Relaxed structures from a DFT study of AlCl3 adsorbed on β-Si3N4(0001) with 6.0 Si-H and 6.0 NH per nm²

They can include metastable forms and reference structures, such as a clean host or a free molecule. Learned potentials proposed many of the starting structures, and made any amorphous part.

A slab (AlCl3H36N60Si45), relaxed in r2SCAN+rVV10 with the first 60 atoms held:
145
Lattice="13.1581 0 0 -6.5791 11.3953 0 0 0 29" pbc="T T F"
H 10.907 0.976 5
H 6.859 1.361 5
H 1.971 1.461 5
H 4.328 4.775 5
H 0.28 5.159 5
H 8.55 5.26 5
H -2.251 8.573 5
H 6.859 8.957 5
H 1.971 9.058 5
H 4.546 1.866 5.36
H -0.657 2.727 5.36
H 9.268 3.005 5.359
H -2.033 5.664 5.36
H 5.922 6.525 5.36
H 2.689 6.803 5.359
H 4.546 9.463 5.36
H -0.657 10.323 5.36
H -3.89 10.602 5.359
N 8.772 0 6.197
Si 10.487 0.212 6.197
Si 7.731 1.379 6.197
Si 1.52 2.207 6.197
N -0.203 2.392 6.197
N 4.609 2.426 6.197
N 8.752 2.779 6.197
N 2.193 3.798 6.197
Si 3.908 4.011 6.197
Si 1.152 5.177 6.197
Si 8.099 6.006 6.197
N -1.97 6.225 6.197
N 6.376 6.191 6.197
N 2.173 6.577 6.197
N -4.386 7.597 6.197
Si -2.672 7.809 6.197
Si 7.731 8.975 6.197
Si 1.52 9.804 6.197
N -0.203 9.989 6.197
N 4.609 10.023 6.197
N -4.406 10.375 6.197
N 4.386 0 7.649
N 10.985 1.02 7.649
N 1.97 1.372 7.649
N 6.782 1.406 7.649
Si 5.059 1.591 7.649
Si -1.152 2.42 7.649
Si 9.251 3.586 7.649
N -2.193 3.799 7.649
N 4.406 4.818 7.649
N 0.203 5.205 7.649
N 8.549 5.171 7.649
Si -1.52 5.389 7.649
Si 5.427 6.218 7.649
Si 2.672 7.384 7.649
N 4.386 7.597 7.649
N -2.173 8.617 7.649
N 1.97 8.969 7.649
N 6.782 9.003 7.649
Si 5.059 9.188 7.649
Si -1.152 10.017 7.649
Si -3.908 11.183 7.649
N 8.77 0.001 9.109
Si 10.486 0.2 9.094
Si 7.738 1.387 9.096
Si 1.508 2.215 9.08
N -0.219 2.392 9.105
N 4.611 2.411 9.105
N 8.76 2.792 9.104
N 2.192 3.799 9.112
Si 3.912 4.001 9.096
Si 1.16 5.189 9.096
Si 8.089 6.011 9.095
N -1.961 6.212 9.104
N 6.361 6.191 9.103
N 2.183 6.591 9.106
N -4.386 7.598 9.109
Si -2.669 7.799 9.095
Si 7.738 8.983 9.095
Si 1.509 9.809 9.095
N -0.218 9.989 9.103
N 4.616 10.01 9.104
N -4.401 10.391 9.102
N 10.959 1.021 10.532
N 1.979 1.385 10.525
N 6.79 1.389 10.535
N 4.384 4.821 10.536
N 0.215 5.186 10.538
N 8.564 5.192 10.534
N -2.193 8.617 10.534
N 1.982 8.991 10.535
N 6.796 8.995 10.536
Si 5.076 1.587 10.571
Si -1.175 2.402 10.562
Si 9.239 3.604 10.571
Si -1.503 5.39 10.57
Si 5.421 6.206 10.57
Si 2.669 7.408 10.569
Si 5.08 9.193 10.573
Si -1.157 10 10.57
Si -3.91 11.185 10.569
N -2.192 3.799 10.682
N 4.391 7.6 10.678
N -2.194 11.392 10.673
Si 1.539 2.261 11.92
Si 10.474 0.257 12.014
Si 7.7 1.35 12.012
N -0.152 2.361 11.955
N 4.587 2.479 11.955
N 8.697 2.745 11.952
Si 3.911 4.051 12.013
Si 1.12 5.172 12.015
Si 8.143 6 12.009
N 6.436 6.163 11.953
N -1.97 6.287 11.955
N 2.127 6.551 11.956
Si -2.677 7.849 12.011
Si 7.703 8.949 12.014
Si 1.559 9.797 12.013
N -0.147 9.967 11.955
N 4.609 10.095 11.955
N -4.447 10.345 11.967
N 2.194 3.81 12.144
N 8.772 0.003 12.153
N -4.381 7.602 12.154
H -3.801 10.44 12.746
H 4.645 1.953 12.821
H -0.586 2.73 12.793
H 9.182 2.994 12.804
H -2.014 5.737 12.803
H 5.985 6.494 12.796
H 2.606 6.809 12.81
H 4.644 9.573 12.821
H -0.607 10.291 12.798
H 2.001 1.384 13.096
H 10.947 1.05 13.167
H 6.783 1.368 13.171
H 4.366 4.829 13.182
H 0.214 5.166 13.181
H 8.591 5.199 13.169
H -2.206 8.637 13.168
H 6.773 8.94 13.159
H 2.005 8.996 13.172
Cl 3.987 0.171 14.762
Al 2.096 1.132 14.831
Cl -6.16 11.333 15.188
Cl 2.075 3.078 15.6

A slab (H36N60Si45), relaxed in r2SCAN+rVV10 with the first 60 atoms held:
141
Lattice="13.1581 0 0 -6.5791 11.3953 0 0 0 25" pbc="T T F"
H 10.907 0.976 5
H 6.859 1.361 5
H 1.971 1.461 5
H 4.328 4.775 5
H 0.28 5.159 5
H 8.55 5.26 5
H -2.251 8.573 5
H 6.859 8.957 5
H 1.971 9.058 5
H 4.546 1.866 5.36
H -0.657 2.727 5.36
H 9.268 3.005 5.359
H -2.033 5.664 5.36
H 5.922 6.525 5.36
H 2.689 6.803 5.359
H 4.546 9.463 5.36
H -0.657 10.323 5.36
H -3.89 10.602 5.359
N 8.772 0 6.197
Si 10.487 0.212 6.197
Si 7.731 1.379 6.197
Si 1.52 2.207 6.197
N -0.203 2.392 6.197
N 4.609 2.426 6.197
N 8.752 2.779 6.197
N 2.193 3.798 6.197
Si 3.908 4.011 6.197
Si 1.152 5.177 6.197
Si 8.099 6.006 6.197
N -1.97 6.225 6.197
N 6.376 6.191 6.197
N 2.173 6.577 6.197
N -4.386 7.597 6.197
Si -2.672 7.809 6.197
Si 7.731 8.975 6.197
Si 1.52 9.804 6.197
N -0.203 9.989 6.197
N 4.609 10.023 6.197
N -4.406 10.375 6.197
N 4.386 0 7.649
N 10.985 1.02 7.649
N 1.97 1.372 7.649
N 6.782 1.406 7.649
Si 5.059 1.591 7.649
Si -1.152 2.42 7.649
Si 9.251 3.586 7.649
N -2.193 3.799 7.649
N 4.406 4.818 7.649
N 0.203 5.205 7.649
N 8.549 5.171 7.649
Si -1.52 5.389 7.649
Si 5.427 6.218 7.649
Si 2.672 7.384 7.649
N 4.386 7.597 7.649
N -2.173 8.617 7.649
N 1.97 8.969 7.649
N 6.782 9.003 7.649
Si 5.059 9.188 7.649
Si -1.152 10.017 7.649
Si -3.908 11.183 7.649
N 8.772 0 9.111
Si 10.488 0.202 9.094
Si 7.739 1.386 9.094
Si 1.509 2.211 9.094
N -0.218 2.393 9.104
N 4.616 2.413 9.104
N 8.76 2.791 9.104
N 2.193 3.798 9.111
Si 3.909 4 9.094
Si 1.16 5.184 9.094
Si 8.088 6.01 9.094
N -1.963 6.211 9.104
N 6.361 6.191 9.104
N 2.181 6.589 9.104
N -4.386 7.597 9.111
Si -2.67 7.798 9.094
Si 7.739 8.982 9.094
Si 1.509 9.808 9.094
N -0.218 9.99 9.104
N 4.616 10.01 9.104
N -4.398 10.388 9.104
N 10.963 1.022 10.533
N 1.983 1.39 10.533
N 6.792 1.387 10.533
N 4.383 4.82 10.533
N 0.213 5.184 10.533
N 8.562 5.189 10.533
N -2.196 8.619 10.533
N 1.982 8.987 10.533
N 6.791 8.983 10.533
Si 5.077 1.591 10.568
Si -1.161 2.405 10.568
Si 9.242 3.601 10.568
Si -1.503 5.389 10.568
Si 5.418 6.204 10.568
Si 2.663 7.4 10.568
Si 5.076 9.187 10.568
Si -1.161 10.002 10.568
Si -3.916 11.198 10.568
N 4.386 0 10.683
N -2.193 3.798 10.683
N 4.386 7.597 10.683
Si 10.475 0.254 12.007
Si 7.701 1.348 12.007
Si 1.562 2.197 12.007
N -0.144 2.362 11.952
N 4.605 2.492 11.952
N 8.697 2.743 11.952
Si 3.896 4.053 12.007
Si 1.122 5.146 12.007
Si 8.14 5.995 12.007
N 6.435 6.16 11.952
N -1.974 6.291 11.952
N 2.118 6.54 11.952
Si -2.683 7.851 12.007
Si 7.7 8.945 12.007
Si 1.561 9.793 12.007
N -0.145 9.958 11.953
N 4.606 10.089 11.953
N -4.462 10.339 11.952
N 8.772 0 12.157
N 2.193 3.798 12.158
N -4.387 7.597 12.157
H 4.558 1.938 12.797
H -0.601 2.68 12.797
H 9.202 2.979 12.797
H -2.018 5.738 12.798
H 5.978 6.475 12.798
H 2.622 6.777 12.797
H 4.557 9.534 12.797
H -0.601 10.278 12.797
H -3.96 10.577 12.798
H 10.945 1.04 13.17
H 2.007 1.396 13.17
H 6.785 1.361 13.17
H 4.366 4.839 13.17
H 0.206 5.16 13.17
H 8.585 5.195 13.17
H -2.214 8.637 13.17
H 2.007 8.993 13.17
H 6.785 8.959 13.169
